Relaxed structures from a DFT study of C2 adsorbed on Al-terminated γ-TiAl(110)

They can include metastable forms and reference structures, such as a clean host or a free molecule. Learned potentials proposed many of the starting structures, and made any amorphous part.

A slab (Al48C2Ti36), relaxed in rev-vdW-DF2 with the first 48 atoms held:
86
Lattice="12.1905 0 0 -4.0635 11.2331 0 0 0 22.5" pbc="T T F"
Al 0 1.404 6
Al 4.064 1.404 6
Al 8.127 1.404 6
Al 0 4.212 6
Al 4.064 4.212 6
Al 8.127 4.212 6
Al 0 7.021 6
Al 4.064 7.021 6
Al 8.127 7.021 6
Al 0 9.829 6
Al 4.064 9.829 6
Al 8.127 9.829 6
Ti 2.032 0 7.404
Ti 6.095 0 7.404
Ti 10.159 0 7.404
Ti 2.032 2.808 7.404
Ti 6.095 2.808 7.404
Ti 10.159 2.808 7.404
Ti -2.032 5.617 7.404
Ti 2.032 5.617 7.404
Ti 6.095 5.617 7.404
Ti -2.032 8.425 7.404
Ti 2.032 8.425 7.404
Ti 6.095 8.425 7.404
Al 0 1.404 8.808
Al 4.064 1.404 8.808
Al 8.127 1.404 8.808
Al 0 4.212 8.808
Al 4.064 4.212 8.808
Al 8.127 4.212 8.808
Al 0 7.021 8.808
Al 4.064 7.021 8.808
Al 8.127 7.021 8.808
Al 0 9.829 8.808
Al 4.064 9.829 8.808
Al 8.127 9.829 8.808
Ti 2.032 0 10.212
Ti 6.095 0 10.212
Ti 10.159 0 10.212
Ti 2.032 2.808 10.212
Ti 6.095 2.808 10.212
Ti 10.159 2.808 10.212
Ti -2.032 5.617 10.212
Ti 2.032 5.617 10.212
Ti 6.095 5.617 10.212
Ti -2.032 8.425 10.212
Ti 2.032 8.425 10.212
Ti 6.095 8.425 10.212
Al 0.003 1.416 11.639
Al 4.059 1.381 11.605
Al 8.13 1.426 11.641
Al 4.064 4.212 11.608
Al -0.003 6.999 11.641
Al 4.069 7.044 11.605
Al 8.124 7.009 11.639
Al -0.007 9.8 11.625
Al 8.127 9.829 11.637
Al 4.071 9.858 11.625
Al 0.031 4.214 11.666
Al 8.096 4.211 11.666
Ti 2.097 2.773 13.018
Ti 6.021 2.777 13.023
Ti 2.106 5.648 13.024
Ti 6.03 5.651 13.019
Ti 2.072 8.438 13.016
Ti 6.063 8.47 13.019
Ti -2 11.187 13.019
Ti 1.991 11.219 13.016
Ti 10.17 0.065 13.076
Ti 10.174 2.861 13.125
Ti 10.143 5.564 13.124
Ti -2.043 8.359 13.077
Al 8.039 1.403 14.343
Al 0.088 7.021 14.343
Al 0.103 1.387 14.35
Al 4.053 1.363 14.351
Al 4.064 4.212 14.35
Al 8.024 7.038 14.35
Al 4.074 7.061 14.351
Al 0.002 9.79 14.352
Al 8.127 9.829 14.354
Al 4.061 9.867 14.352
Al 0.476 4.21 14.576
Al 7.649 4.215 14.577
C -1.391 4.219 14.923
C 9.516 4.206 14.923

A slab (Al48C2Ti36), relaxed in rev-vdW-DF2 with the first 48 atoms held:
86
Lattice="12.1905 0 0 -4.0635 11.2331 0 0 0 22.5" pbc="T T F"
Al 0 1.404 6
Al 4.064 1.404 6
Al 8.127 1.404 6
Al 0 4.212 6
Al 4.064 4.212 6
Al 8.127 4.212 6
Al 0 7.021 6
Al 4.064 7.021 6
Al 8.127 7.021 6
Al 0 9.829 6
Al 4.064 9.829 6
Al 8.127 9.829 6
Ti 2.032 0 7.404
Ti 6.095 0 7.404
Ti 10.159 0 7.404
Ti 2.032 2.808 7.404
Ti 6.095 2.808 7.404
Ti 10.159 2.808 7.404
Ti -2.032 5.617 7.404
Ti 2.032 5.617 7.404
Ti 6.095 5.617 7.404
Ti -2.032 8.425 7.404
Ti 2.032 8.425 7.404
Ti 6.095 8.425 7.404
Al 0 1.404 8.808
Al 4.064 1.404 8.808
Al 8.127 1.404 8.808
Al 0 4.212 8.808
Al 4.064 4.212 8.808
Al 8.127 4.212 8.808
Al 0 7.021 8.808
Al 4.064 7.021 8.808
Al 8.127 7.021 8.808
Al 0 9.829 8.808
Al 4.064 9.829 8.808
Al 8.127 9.829 8.808
Ti 2.032 0 10.212
Ti 6.095 0 10.212
Ti 10.159 0 10.212
Ti 2.032 2.808 10.212
Ti 6.095 2.808 10.212
Ti 10.159 2.808 10.212
Ti -2.032 5.617 10.212
Ti 2.032 5.617 10.212
Ti 6.095 5.617 10.212
Ti -2.032 8.425 10.212
Ti 2.032 8.425 10.212
Ti 6.095 8.425 10.212
Al 0.031 1.378 11.61
Al 4.06 1.407 11.638
Al -0.001 4.215 11.636
Al 4.043 4.217 11.639
Al 8.116 4.224 11.648
Al -0.002 7.024 11.639
Al 4.045 7.022 11.634
Al 0.012 9.831 11.64
Al 4.053 9.841 11.632
Al 8.143 9.804 11.627
Al 8.127 1.414 11.651
Al 8.139 7.002 11.651
Ti 10.187 2.721 12.977
Ti 6.031 2.823 13.039
Ti 6.064 8.421 13.026
Ti -2.015 11.214 13.02
Ti 6.131 11.199 12.989
Ti 6.112 0.05 13.098
Ti 1.998 2.809 13.081
Ti 1.988 5.622 13.066
Ti 6.067 5.629 13.055
Ti -2.009 8.402 13.066
Ti 2.044 8.445 13.053
Ti -1.98 5.574 13.172
Al 0.081 1.333 14.34
Al 4.04 1.412 14.367
Al 4.036 4.223 14.365
Al 4.043 7.028 14.358
Al 0.043 7.067 14.382
Al 8.088 7.078 14.358
Al 0.009 9.849 14.364
Al 4.094 9.845 14.374
Al 8.132 9.814 14.354
Al 8.169 1.444 14.451
Al 0.015 4.183 14.458
Al 7.896 4.377 14.489
C 9.982 4.081 14.645
C 9.31 2.947 14.999
